Relaxed surfaces of Hf5Zr3N2 (Ibam)

Miller indices refer to the conventional cell with roughly a = 9.1 Å, b = 12.8 Å, c = 6.4 Å. A slab's termination, or an adsorbate's site, needn't be the most stable one. Unless it was free, the lattice is the bulk crystal's, which may come from another functional.

A (021) slab (40 Hf, 16 N and 24 Zr atoms, net moment 1.3 μB), relaxed in r2SCAN:
80
Lattice="8.9668 0 0 0 18.1982 0 0 0 21.9004" pbc="T T F"
N 4.528 1.138 7.309
N 4.535 5.695 7.346
N 8.922 10.237 7.309
N 8.916 14.794 7.346
Zr 2.285 5.637 7.532
Zr 2.199 14.736 7.532
Zr 2.301 1.134 7.562
Hf 6.673 1.136 7.612
Hf 6.689 5.635 7.577
Hf 8.952 8.044 7.573
Zr 2.182 10.234 7.562
Hf 6.777 10.235 7.612
Hf 6.761 14.734 7.577
Hf 4.498 17.143 7.573
Hf 8.955 3.341 7.719
Zr 4.504 3.394 7.68
Hf 4.504 7.868 7.686
Hf 4.495 12.44 7.719
Zr 8.946 12.493 7.68
Hf 8.946 16.967 7.686
Hf 0.008 5.672 9.621
Hf 4.476 14.771 9.621
Hf 4.477 1.116 9.736
Hf 2.223 3.407 9.703
Zr 6.745 3.403 9.735
Hf 2.194 7.92 9.66
Zr 6.785 7.928 9.703
Hf 0.006 10.215 9.736
Hf 2.26 12.506 9.703
Zr 6.705 12.502 9.735
Hf 2.289 17.02 9.66
Zr 6.665 17.027 9.703
Hf 0.007 1.028 9.788
Zr 4.481 5.657 9.845
Hf 4.477 10.127 9.788
Zr 0.002 14.756 9.845
N 4.452 3.326 9.933
N 4.458 7.924 9.85
N 0.031 12.425 9.933
N 0.025 17.023 9.85
N 8.936 1.152 11.967
N 4.514 10.251 11.967
Hf 4.49 3.45 12.113
N 4.508 5.653 12.05
Zr 4.485 7.92 12.056
Hf 8.96 12.55 12.113
N 8.942 14.752 12.05
Zr 8.965 17.019 12.056
Zr 2.262 1.075 12.166
Hf 6.707 1.071 12.198
Hf 8.96 3.362 12.164
Zr 2.182 5.649 12.198
Hf 6.773 5.657 12.24
Zr 2.221 10.174 12.166
Hf 6.744 10.17 12.198
Hf 4.49 12.461 12.164
Zr 2.302 14.749 12.198
Hf 6.678 14.756 12.24
Hf 8.959 7.905 12.28
Hf 4.491 17.004 12.28
Zr 0.021 1.084 14.22
Hf 4.471 1.137 14.181
Hf 4.462 5.709 14.214
Hf 0.012 10.236 14.181
Zr 4.463 10.183 14.22
Hf 0.021 14.808 14.214
Hf 2.19 3.342 14.288
Zr 6.785 3.344 14.339
Hf 0.015 5.533 14.327
Hf 2.278 7.942 14.323
Hf 2.294 12.441 14.288
Zr 6.666 12.443 14.339
Hf 4.469 14.632 14.327
Hf 2.206 17.041 14.323
Zr 6.682 7.94 14.369
Zr 6.768 17.039 14.369
N 0.045 3.34 14.592
N 4.432 7.882 14.555
N 4.439 12.439 14.592
N 0.051 16.981 14.555

A (021) slab with O added as an adsorbate (40 Hf, 16 N, 1 O and 24 Zr atoms, net moment 0.7 μB), relaxed in r2SCAN with the first 40 atoms held:
81
Lattice="8.9668 0 0 0 18.1982 0 0 0 21.9004" pbc="T T F"
N 4.528 1.138 6.059
N 4.535 5.695 6.096
N 8.922 10.237 6.059
N 8.916 14.794 6.096
Zr 2.301 1.134 6.312
Zr 2.285 5.637 6.282
Hf 6.689 5.635 6.327
Hf 8.952 8.044 6.323
Zr 2.182 10.234 6.312
Zr 2.199 14.736 6.282
Hf 6.761 14.734 6.327
Hf 4.498 17.143 6.323
Hf 6.673 1.136 6.362
Zr 4.504 3.394 6.43
Hf 4.504 7.868 6.436
Hf 6.777 10.235 6.362
Zr 8.946 12.493 6.43
Hf 8.946 16.967 6.436
Hf 8.955 3.341 6.469
Hf 4.495 12.44 6.469
Hf 0.008 5.672 8.371
Hf 2.194 7.92 8.41
Hf 4.476 14.771 8.371
Hf 2.289 17.02 8.41
Hf 0.007 1.028 8.538
Hf 4.477 1.116 8.486
Hf 2.223 3.407 8.453
Zr 6.745 3.403 8.485
Zr 6.785 7.928 8.453
Hf 4.477 10.127 8.538
Hf 0.006 10.215 8.486
Hf 2.26 12.506 8.453
Zr 6.705 12.502 8.485
Zr 6.665 17.027 8.453
Zr 4.481 5.657 8.595
N 4.458 7.924 8.6
Zr 0.002 14.756 8.595
N 0.025 17.023 8.6
N 4.452 3.326 8.683
N 0.031 12.425 8.683
N 8.936 1.146 10.719
N 4.515 10.261 10.71
N 4.507 5.662 10.803
Zr 4.485 7.935 10.804
Hf 8.959 12.541 10.83
N 8.942 14.738 10.806
Zr 8.965 17.015 10.803
Zr 2.26 1.071 10.915
Hf 6.707 1.07 10.946
Hf 8.961 3.359 10.913
Hf 4.488 3.455 10.865
Zr 2.217 10.18 10.903
Hf 6.749 10.174 10.94
Hf 4.489 12.476 10.869
Zr 2.318 14.755 10.891
Hf 6.661 14.764 10.933
Zr 2.181 5.661 10.954
Hf 6.771 5.665 10.994
Hf 8.958 7.917 11.046
Hf 4.488 17.013 11.008
Hf 4.471 1.127 12.929
Hf 0.02 14.765 12.942
Zr 0.02 1.071 12.97
Hf 2.187 3.34 13.038
Hf 4.461 5.724 12.965
Zr 4.463 10.22 12.954
Hf 0.013 10.314 12.965
Hf 2.282 12.478 13.017
Zr 6.785 3.341 13.087
Hf 0.012 5.534 13.079
Hf 2.278 7.977 13.07
Zr 6.683 7.974 13.116
Zr 6.681 12.479 13.064
Hf 4.471 14.634 13.051
Hf 2.198 17.01 13.065
Zr 6.771 17.009 13.108
N 0.044 3.336 13.338
N 4.433 7.901 13.304
N 4.444 12.457 13.321
O 0.047 12.563 13.316
N 0.046 16.95 13.288

A (021) slab with O added as an adsorbate (40 Hf, 16 N, 1 O and 24 Zr atoms, net moment 0.5 μB), relaxed in r2SCAN with the first 40 atoms held:
81
Lattice="8.9668 0 0 0 18.1982 0 0 0 21.9004" pbc="T T F"
N 4.528 1.138 6.059
N 4.535 5.695 6.096
N 8.922 10.237 6.059
N 8.916 14.794 6.096
Zr 2.301 1.134 6.312
Zr 2.285 5.637 6.282
Hf 6.689 5.635 6.327
Hf 8.952 8.044 6.323
Zr 2.182 10.234 6.312
Zr 2.199 14.736 6.282
Hf 6.761 14.734 6.327
Hf 4.498 17.143 6.323
Hf 6.673 1.136 6.362
Zr 4.504 3.394 6.43
Hf 4.504 7.868 6.436
Hf 6.777 10.235 6.362
Zr 8.946 12.493 6.43
Hf 8.946 16.967 6.436
Hf 8.955 3.341 6.469
Hf 4.495 12.44 6.469
Hf 0.008 5.672 8.371
Hf 2.194 7.92 8.41
Hf 4.476 14.771 8.371
Hf 2.289 17.02 8.41
Hf 0.007 1.028 8.538
Hf 4.477 1.116 8.486
Hf 2.223 3.407 8.453
Zr 6.745 3.403 8.485
Zr 6.785 7.928 8.453
Hf 4.477 10.127 8.538
Hf 0.006 10.215 8.486
Hf 2.26 12.506 8.453
Zr 6.705 12.502 8.485
Zr 6.665 17.027 8.453
Zr 4.481 5.657 8.595
N 4.458 7.924 8.6
Zr 0.002 14.756 8.595
N 0.025 17.023 8.6
N 4.452 3.326 8.683
N 0.031 12.425 8.683
N 8.936 1.152 10.717
N 4.509 10.254 10.717
N 4.524 5.651 10.815
Zr 4.486 7.934 10.797
N 8.938 14.755 10.8
Zr 0.002 17.025 10.807
Zr 2.262 1.081 10.92
Hf 6.702 1.052 10.932
Hf 4.484 3.425 10.858
Hf 8.96 3.373 10.896
Zr 2.181 5.647 10.934
Hf 6.78 5.651 10.921
Zr 2.218 10.177 10.911
Hf 6.738 10.198 10.932
Hf 4.485 12.464 10.921
Hf 8.963 12.55 10.863
Zr 2.298 14.751 10.947
Hf 8.956 7.92 10.97
Hf 6.675 14.756 10.984
Hf 4.482 17.007 11.026
Hf 4.477 1.142 12.939
Hf 8.964 10.215 12.916
Zr 0.008 1.1 12.969
Hf 2.182 3.386 13.031
Hf 4.517 5.709 12.964
Zr 4.462 10.179 12.971
Hf 2.289 12.439 13.042
Hf 0.017 14.815 12.961
Zr 6.773 3.368 13.074
Hf 8.91 5.554 13.091
Hf 2.264 7.911 13.058
Zr 6.678 7.913 13.107
Zr 6.661 12.439 13.09
Hf 4.466 14.634 13.073
Zr 6.764 17.049 13.116
Hf 2.2 17.052 13.074
N 0.021 3.374 13.325
N 4.44 7.869 13.28
N 4.432 12.443 13.343
N 0.046 16.991 13.302
O 6.696 5.649 13.354

A (021) slab with H added as an adsorbate (1 H, 40 Hf, 16 N and 24 Zr atoms, net moment 0.9 μB), relaxed in r2SCAN with the first 40 atoms held:
81
Lattice="8.9668 0 0 0 18.1982 0 0 0 21.9004" pbc="T T F"
N 4.528 1.138 6.059
N 4.535 5.695 6.096
N 8.922 10.237 6.059
N 8.916 14.794 6.096
Zr 2.301 1.134 6.312
Zr 2.285 5.637 6.282
Hf 6.689 5.635 6.327
Hf 8.952 8.044 6.323
Zr 2.182 10.234 6.312
Zr 2.199 14.736 6.282
Hf 6.761 14.734 6.327
Hf 4.498 17.143 6.323
Hf 6.673 1.136 6.362
Zr 4.504 3.394 6.43
Hf 4.504 7.868 6.436
Hf 6.777 10.235 6.362
Zr 8.946 12.493 6.43
Hf 8.946 16.967 6.436
Hf 8.955 3.341 6.469
Hf 4.495 12.44 6.469
Hf 0.008 5.672 8.371
Hf 2.194 7.92 8.41
Hf 4.476 14.771 8.371
Hf 2.289 17.02 8.41
Hf 0.007 1.028 8.538
Hf 4.477 1.116 8.486
Hf 2.223 3.407 8.453
Zr 6.745 3.403 8.485
Zr 6.785 7.928 8.453
Hf 4.477 10.127 8.538
Hf 0.006 10.215 8.486
Hf 2.26 12.506 8.453
Zr 6.705 12.502 8.485
Zr 6.665 17.027 8.453
Zr 4.481 5.657 8.595
N 4.458 7.924 8.6
Zr 0.002 14.756 8.595
N 0.025 17.023 8.6
N 4.452 3.326 8.683
N 0.031 12.425 8.683
N 8.936 1.155 10.716
N 4.513 10.256 10.716
N 4.509 5.65 10.801
Zr 4.487 7.925 10.801
N 8.942 14.753 10.801
Zr 8.965 17.023 10.803
Zr 2.262 1.079 10.914
Hf 6.707 1.078 10.945
Hf 4.489 3.442 10.858
Hf 8.963 3.366 10.903
Zr 2.188 5.65 10.931
Zr 2.228 10.181 10.91
Hf 6.737 10.183 10.939
Hf 4.487 12.469 10.913
Hf 8.964 12.549 10.86
Zr 2.301 14.749 10.946
Hf 6.765 5.65 10.97
Hf 8.956 7.911 11
Hf 6.679 14.754 10.986
Hf 4.492 17.007 11.027
Hf 4.472 1.141 12.931
Hf 0.01 10.238 12.92
Zr 0.021 1.09 12.967
Hf 2.186 3.353 13.037
Hf 4.464 5.709 12.96
Zr 4.464 10.185 12.972
Hf 2.295 12.439 13.038
Hf 0.021 14.808 12.962
Zr 6.787 3.353 13.086
Hf 0.013 5.536 13.059
H 0.008 7.914 13.136
Hf 2.294 7.939 13.054
Zr 6.675 7.939 13.103
Zr 6.668 12.438 13.088
Hf 4.471 14.634 13.075
Hf 2.204 17.043 13.069
Zr 6.77 17.042 13.114
N 0.045 3.355 13.331
N 4.439 7.885 13.292
N 4.439 12.444 13.342
N 0.05 16.985 13.302

A (021) slab with H added as an adsorbate (1 H, 40 Hf, 16 N and 24 Zr atoms, net moment 0.8 μB), relaxed in r2SCAN with the first 40 atoms held:
81
Lattice="8.9668 0 0 0 18.1982 0 0 0 21.9004" pbc="T T F"
N 4.528 1.138 6.059
N 4.535 5.695 6.096
N 8.922 10.237 6.059
N 8.916 14.794 6.096
Zr 2.301 1.134 6.312
Zr 2.285 5.637 6.282
Hf 6.689 5.635 6.327
Hf 8.952 8.044 6.323
Zr 2.182 10.234 6.312
Zr 2.199 14.736 6.282
Hf 6.761 14.734 6.327
Hf 4.498 17.143 6.323
Hf 6.673 1.136 6.362
Zr 4.504 3.394 6.43
Hf 4.504 7.868 6.436
Hf 6.777 10.235 6.362
Zr 8.946 12.493 6.43
Hf 8.946 16.967 6.436
Hf 8.955 3.341 6.469
Hf 4.495 12.44 6.469
Hf 0.008 5.672 8.371
Hf 2.194 7.92 8.41
Hf 4.476 14.771 8.371
Hf 2.289 17.02 8.41
Hf 0.007 1.028 8.538
Hf 4.477 1.116 8.486
Hf 2.223 3.407 8.453
Zr 6.745 3.403 8.485
Zr 6.785 7.928 8.453
Hf 4.477 10.127 8.538
Hf 0.006 10.215 8.486
Hf 2.26 12.506 8.453
Zr 6.705 12.502 8.485
Zr 6.665 17.027 8.453
Zr 4.481 5.657 8.595
N 4.458 7.924 8.6
Zr 0.002 14.756 8.595
N 0.025 17.023 8.6
N 4.452 3.326 8.683
N 0.031 12.425 8.683
N 8.942 1.152 10.713
N 4.488 10.262 10.72
N 4.506 5.658 10.8
Zr 4.484 7.931 10.804
N 8.94 14.751 10.823
Zr 8.965 17.016 10.802
Zr 2.264 1.079 10.901
Hf 6.716 1.083 10.937
Hf 8.963 3.366 10.908
Hf 4.489 3.451 10.86
Zr 2.18 5.653 10.94
Zr 2.201 10.16 10.909
Hf 6.727 10.182 10.941
Hf 0.023 12.54 10.855
Hf 4.47 12.47 10.903
Zr 2.31 14.761 10.916
Hf 6.769 5.652 10.984
Hf 8.946 7.9 11.014
Hf 6.682 14.731 10.97
Hf 4.517 17.013 10.982
Hf 4.481 1.13 12.913
Hf 0.009 10.227 12.918
Zr 0.027 1.082 12.964
Hf 2.19 3.341 13.034
Hf 4.461 5.71 12.959
Zr 4.438 10.195 12.969
Hf 4.476 14.654 13.04
Hf 0.096 14.785 13.002
Hf 2.227 17.051 13.037
Zr 6.787 3.341 13.085
Hf 0.01 5.534 13.069
Hf 2.269 7.936 13.066
Zr 6.674 7.951 13.111
Zr 6.63 12.436 13.074
Hf 2.257 12.548 13.137
Zr 6.774 17.035 13.1
N 0.047 3.343 13.336
N 4.428 7.886 13.299
N 4.409 12.452 13.328
N 0.07 16.975 13.281
H 1.06 13.625 14.369

A (021) slab with H added as an adsorbate (1 H, 40 Hf, 16 N and 24 Zr atoms, net moment 0.8 μB), relaxed in r2SCAN with the first 40 atoms held:
81
Lattice="8.9668 0 0 0 18.1982 0 0 0 21.9004" pbc="T T F"
N 4.528 1.138 6.059
N 4.535 5.695 6.096
N 8.922 10.237 6.059
N 8.916 14.794 6.096
Zr 2.301 1.134 6.312
Zr 2.285 5.637 6.282
Hf 6.689 5.635 6.327
Hf 8.952 8.044 6.323
Zr 2.182 10.234 6.312
Zr 2.199 14.736 6.282
Hf 6.761 14.734 6.327
Hf 4.498 17.143 6.323
Hf 6.673 1.136 6.362
Zr 4.504 3.394 6.43
Hf 4.504 7.868 6.436
Hf 6.777 10.235 6.362
Zr 8.946 12.493 6.43
Hf 8.946 16.967 6.436
Hf 8.955 3.341 6.469
Hf 4.495 12.44 6.469
Hf 0.008 5.672 8.371
Hf 2.194 7.92 8.41
Hf 4.476 14.771 8.371
Hf 2.289 17.02 8.41
Hf 0.007 1.028 8.538
Hf 4.477 1.116 8.486
Hf 2.223 3.407 8.453
Zr 6.745 3.403 8.485
Zr 6.785 7.928 8.453
Hf 4.477 10.127 8.538
Hf 0.006 10.215 8.486
Hf 2.26 12.506 8.453
Zr 6.705 12.502 8.485
Zr 6.665 17.027 8.453
Zr 4.481 5.657 8.595
N 4.458 7.924 8.6
Zr 0.002 14.756 8.595
N 0.025 17.023 8.6
N 4.452 3.326 8.683
N 0.031 12.425 8.683
N 8.912 1.164 10.72
N 4.52 10.252 10.714
N 4.505 5.656 10.82
Zr 4.486 7.918 10.802
N 8.942 14.757 10.8
Zr 8.965 17.029 10.804
Zr 2.247 1.087 10.908
Hf 6.687 1.055 10.934
Hf 4.516 3.445 10.855
Hf 8.945 3.371 10.899
Zr 2.181 5.619 10.916
Zr 2.232 10.19 10.904
Hf 6.747 10.176 10.93
Hf 4.493 12.467 10.909
Hf 8.961 12.55 10.859
Zr 2.301 14.745 10.942
Hf 6.778 5.671 10.956
Hf 0.021 7.916 10.974
Hf 6.678 14.759 10.981
Hf 4.478 17.001 11.016
Hf 4.477 1.136 12.92
Hf 0.021 10.229 12.91
Zr 8.961 1.095 12.968
Hf 2.154 3.338 13.016
Hf 0.023 5.555 13.033
Hf 4.535 5.686 13.004
Zr 4.47 10.18 12.964
Hf 2.299 12.44 13.036
Hf 0.02 14.809 12.959
Hf 2.287 7.939 13.053
Zr 6.709 7.95 13.08
Zr 6.668 12.441 13.084
Hf 4.468 14.634 13.07
Zr 6.762 17.034 13.11
Hf 2.198 17.054 13.069
Zr 6.753 3.466 13.192
N 0.013 3.35 13.323
N 4.447 7.871 13.277
N 4.443 12.442 13.336
N 0.046 16.985 13.3
H 5.47 4.554 14.389

A (021) slab with OH added as an adsorbate (1 H, 40 Hf, 16 N, 1 O and 24 Zr atoms, net moment 1.4 μB), relaxed in r2SCAN with the first 40 atoms held:
82
Lattice="8.9668 0 0 0 18.1982 0 0 0 21.9004" pbc="T T F"
N 4.528 1.138 6.059
N 4.535 5.695 6.096
N 8.922 10.237 6.059
N 8.916 14.794 6.096
Zr 2.301 1.134 6.312
Zr 2.285 5.637 6.282
Hf 6.689 5.635 6.327
Hf 8.952 8.044 6.323
Zr 2.182 10.234 6.312
Zr 2.199 14.736 6.282
Hf 6.761 14.734 6.327
Hf 4.498 17.143 6.323
Hf 6.673 1.136 6.362
Zr 4.504 3.394 6.43
Hf 4.504 7.868 6.436
Hf 6.777 10.235 6.362
Zr 8.946 12.493 6.43
Hf 8.946 16.967 6.436
Hf 8.955 3.341 6.469
Hf 4.495 12.44 6.469
Hf 0.008 5.672 8.371
Hf 2.194 7.92 8.41
Hf 4.476 14.771 8.371
Hf 2.289 17.02 8.41
Hf 0.007 1.028 8.538
Hf 4.477 1.116 8.486
Hf 2.223 3.407 8.453
Zr 6.745 3.403 8.485
Zr 6.785 7.928 8.453
Hf 4.477 10.127 8.538
Hf 0.006 10.215 8.486
Hf 2.26 12.506 8.453
Zr 6.705 12.502 8.485
Zr 6.665 17.027 8.453
Zr 4.481 5.657 8.595
N 4.458 7.924 8.6
Zr 0.002 14.756 8.595
N 0.025 17.023 8.6
N 4.452 3.326 8.683
N 0.031 12.425 8.683
N 8.95 1.148 10.719
N 4.516 10.25 10.714
N 4.507 5.655 10.798
Zr 4.488 7.922 10.801
N 8.935 14.76 10.802
Zr 0.017 17.025 10.807
Zr 2.268 1.088 10.901
Hf 6.716 1.071 10.918
Hf 8.963 3.363 10.901
Hf 4.489 3.454 10.852
Zr 2.18 5.647 10.937
Zr 2.223 10.174 10.889
Hf 6.736 10.167 10.942
Hf 4.5 12.467 10.925
Hf 8.937 12.559 10.855
Hf 6.773 5.657 10.974
Hf 8.955 7.904 11.005
Zr 2.297 14.731 10.982
Hf 6.659 14.763 11.011
Hf 4.445 16.985 11.002
Hf 4.471 1.14 12.888
Hf 0.01 10.224 12.91
Zr 0.032 1.086 12.964
Hf 2.19 3.353 13.032
Hf 4.466 5.708 12.956
Zr 4.454 10.178 12.968
Hf 2.256 12.395 12.998
Hf 8.952 14.799 12.955
Zr 6.786 3.336 13.071
Hf 0.009 5.537 13.06
Hf 2.273 7.944 13.056
Zr 6.683 7.937 13.107
Zr 6.663 12.442 13.087
Zr 6.782 17.068 13.088
Hf 4.373 14.599 13.228
Hf 2.219 16.959 13.213
N 0.043 3.345 13.328
N 4.427 7.879 13.294
N 4.421 12.425 13.344
N 0.055 16.991 13.297
O 3.3 15.807 14.672
H 3.831 16.324 15.291

A (021) slab with OH added as an adsorbate (1 H, 40 Hf, 16 N, 1 O and 24 Zr atoms, net moment 1.3 μB), relaxed in r2SCAN with the first 40 atoms held:
82
Lattice="8.9668 0 0 0 18.1982 0 0 0 21.9004" pbc="T T F"
N 4.528 1.138 6.059
N 4.535 5.695 6.096
N 8.922 10.237 6.059
N 8.916 14.794 6.096
Zr 2.301 1.134 6.312
Zr 2.285 5.637 6.282
Hf 6.689 5.635 6.327
Hf 8.952 8.044 6.323
Zr 2.182 10.234 6.312
Zr 2.199 14.736 6.282
Hf 6.761 14.734 6.327
Hf 4.498 17.143 6.323
Hf 6.673 1.136 6.362
Zr 4.504 3.394 6.43
Hf 4.504 7.868 6.436
Hf 6.777 10.235 6.362
Zr 8.946 12.493 6.43
Hf 8.946 16.967 6.436
Hf 8.955 3.341 6.469
Hf 4.495 12.44 6.469
Hf 0.008 5.672 8.371
Hf 2.194 7.92 8.41
Hf 4.476 14.771 8.371
Hf 2.289 17.02 8.41
Hf 0.007 1.028 8.538
Hf 4.477 1.116 8.486
Hf 2.223 3.407 8.453
Zr 6.745 3.403 8.485
Zr 6.785 7.928 8.453
Hf 4.477 10.127 8.538
Hf 0.006 10.215 8.486
Hf 2.26 12.506 8.453
Zr 6.705 12.502 8.485
Zr 6.665 17.027 8.453
Zr 4.481 5.657 8.595
N 4.458 7.924 8.6
Zr 0.002 14.756 8.595
N 0.025 17.023 8.6
N 4.452 3.326 8.683
N 0.031 12.425 8.683
N 8.937 1.153 10.714
N 4.526 10.247 10.72
N 4.504 5.658 10.801
Zr 4.503 7.925 10.806
N 8.94 14.754 10.798
Zr 0.001 17.022 10.801
Zr 2.254 1.076 10.913
Hf 6.707 1.07 10.925
Hf 0.002 3.371 10.927
Hf 4.468 3.459 10.856
Zr 2.23 10.174 10.894
Hf 6.748 10.185 10.935
Hf 4.489 12.463 10.905
Hf 8.957 12.552 10.854
Zr 2.301 14.749 10.935
Hf 6.768 5.645 11.026
Zr 2.169 5.661 10.963
Hf 8.915 7.891 11.013
Hf 6.676 14.755 10.979
Hf 4.486 17.004 11.005
Hf 4.47 1.128 12.913
Hf 0.004 10.238 12.9
Zr 0.011 1.082 12.968
Hf 2.182 3.347 13.039
Hf 4.429 5.703 12.955
Hf 2.297 7.968 13.042
Zr 4.475 10.189 12.968
Hf 2.292 12.435 13.025
Hf 0.023 14.809 12.956
Zr 6.746 3.304 13.055
Zr 6.663 12.456 13.084
Hf 4.463 14.639 13.061
Hf 2.203 17.042 13.061
Zr 6.761 17.041 13.102
Hf 8.887 5.512 13.234
N 0.03 3.331 13.346
Zr 6.687 7.847 13.252
N 4.447 7.896 13.299
N 4.435 12.45 13.332
N 0.045 16.98 13.295
O 7.841 6.655 14.708
H 8.355 7.132 15.37

A (021) slab (40 Hf, 16 N and 24 Zr atoms), relaxed in RPBE:
80
Lattice="9.1353 0 0 0 18.286 0 0 0 21.929" pbc="T T F"
N 4.607 1.133 7.31
N 4.614 5.713 7.348
N 9.096 10.276 7.31
N 9.089 14.856 7.348
Zr 2.366 1.139 7.576
Hf 6.777 1.139 7.621
Zr 2.337 5.661 7.559
Hf 6.803 5.66 7.6
Hf 9.126 8.066 7.601
Zr 2.202 10.282 7.576
Hf 6.926 10.282 7.621
Zr 2.231 14.804 7.559
Hf 6.9 14.803 7.6
Hf 4.577 17.209 7.601
Zr 4.585 3.409 7.686
Hf 9.126 3.366 7.725
Hf 4.581 7.901 7.682
Hf 4.577 12.509 7.725
Zr 9.118 12.552 7.686
Hf 9.121 17.044 7.682
Hf 2.272 3.415 9.73
Hf 0.004 5.687 9.695
Hf 2.24 7.961 9.698
Zr 6.903 7.972 9.729
Hf 2.296 12.558 9.73
Hf 4.564 14.83 9.695
Hf 2.328 17.104 9.698
Zr 6.8 17.115 9.729
Hf 0.007 1.046 9.796
Hf 4.559 1.109 9.775
Zr 6.863 3.409 9.756
N 4.546 7.965 9.847
Hf 4.561 10.189 9.796
Hf 0.008 10.252 9.775
Zr 6.84 12.552 9.756
N 0.021 17.108 9.847
N 4.542 3.346 9.935
Zr 4.565 5.679 9.867
N 0.026 12.488 9.935
Zr 0.003 14.822 9.867
N 9.11 1.153 11.994
N 4.593 10.296 11.994
Hf 4.574 3.453 12.133
N 4.589 5.676 12.082
Zr 4.57 7.962 12.062
Hf 9.129 12.596 12.133
N 9.114 14.819 12.082
Zr 9.132 17.105 12.062
Zr 2.295 1.09 12.173
Hf 6.84 1.084 12.199
Hf 9.127 3.39 12.154
Zr 2.232 5.67 12.2
Hf 6.896 5.681 12.231
Hf 9.131 7.955 12.234
Zr 2.273 10.233 12.173
Hf 6.863 10.227 12.199
Hf 4.576 12.533 12.154
Zr 2.335 14.813 12.2
Hf 6.807 14.824 12.231
Hf 4.572 17.098 12.234
Zr 0.017 1.09 14.243
Hf 4.558 1.133 14.204
Hf 4.554 5.741 14.247
Zr 4.551 10.233 14.243
Hf 0.01 10.276 14.204
Hf 0.014 14.884 14.247
Hf 2.209 3.36 14.308
Hf 0.009 5.576 14.328
Hf 2.332 7.981 14.329
Hf 2.358 12.503 14.308
Hf 4.558 14.719 14.328
Hf 2.236 17.124 14.329
Zr 6.933 3.359 14.353
Zr 6.798 7.981 14.369
Zr 6.77 12.502 14.353
Zr 6.905 17.124 14.369
N 0.04 3.365 14.619
N 4.521 7.928 14.581
N 4.528 12.508 14.619
N 0.047 17.071 14.581

A (021) slab with H added as an adsorbate (1 H, 40 Hf, 16 N and 24 Zr atoms), relaxed in RPBE with the first 40 atoms held:
81
Lattice="9.1353 0 0 0 18.286 0 0 0 21.929" pbc="T T F"
N 4.607 1.133 6.06
N 4.614 5.713 6.098
N 9.096 10.276 6.06
N 9.089 14.856 6.098
Zr 2.366 1.139 6.326
Zr 2.337 5.661 6.309
Zr 2.202 10.282 6.326
Zr 2.231 14.804 6.309
Hf 6.777 1.139 6.371
Zr 4.585 3.409 6.436
Hf 6.803 5.66 6.35
Hf 4.581 7.901 6.432
Hf 9.126 8.066 6.351
Hf 6.926 10.282 6.371
Zr 9.118 12.552 6.436
Hf 6.9 14.803 6.35
Hf 9.121 17.044 6.432
Hf 4.577 17.209 6.351
Hf 9.126 3.366 6.475
Hf 4.577 12.509 6.475
Hf 0.004 5.687 8.445
Hf 2.24 7.961 8.448
Hf 4.564 14.83 8.445
Hf 2.328 17.104 8.448
Hf 0.007 1.046 8.546
Hf 4.559 1.109 8.525
Hf 2.272 3.415 8.48
Zr 6.863 3.409 8.506
Zr 6.903 7.972 8.479
Hf 4.561 10.189 8.546
Hf 0.008 10.252 8.525
Hf 2.296 12.558 8.48
Zr 6.84 12.552 8.506
Zr 6.8 17.115 8.479
Zr 4.565 5.679 8.617
N 4.546 7.965 8.597
Zr 0.003 14.822 8.617
N 0.021 17.108 8.597
N 4.542 3.346 8.685
N 0.026 12.488 8.685
N 9.109 1.156 10.744
N 4.592 10.299 10.744
N 4.589 5.674 10.835
Zr 4.569 7.965 10.81
N 9.113 14.82 10.833
Zr 9.132 17.108 10.81
Zr 2.294 1.094 10.923
Hf 6.84 1.091 10.949
Hf 4.572 3.446 10.879
Hf 9.129 3.394 10.898
Zr 2.238 5.671 10.944
Zr 2.278 10.24 10.925
Hf 6.855 10.242 10.946
Hf 4.572 12.539 10.906
Hf 9.13 12.594 10.881
Hf 6.888 5.671 10.972
Hf 9.126 7.956 10.981
Zr 2.334 14.814 10.952
Hf 6.808 14.822 10.981
Hf 4.572 17.098 10.985
Zr 0.017 1.094 12.992
Hf 4.557 1.135 12.954
Hf 4.553 5.741 12.997
Zr 4.552 10.233 12.995
Hf 0.006 10.286 12.955
Hf 0.013 14.884 12.996
Hf 2.21 3.367 13.06
Zr 6.933 3.366 13.105
Hf 0.009 5.57 13.074
Hf 2.346 7.98 13.072
Zr 6.792 7.981 13.116
H 9.127 7.956 13.147
Hf 2.359 12.501 13.062
Zr 6.77 12.499 13.106
Hf 4.559 14.722 13.079
Hf 2.235 17.126 13.078
Zr 6.906 17.127 13.118
N 4.523 7.931 13.328
N 0.046 17.073 13.331
N 0.04 3.372 13.362
N 4.528 12.511 13.371
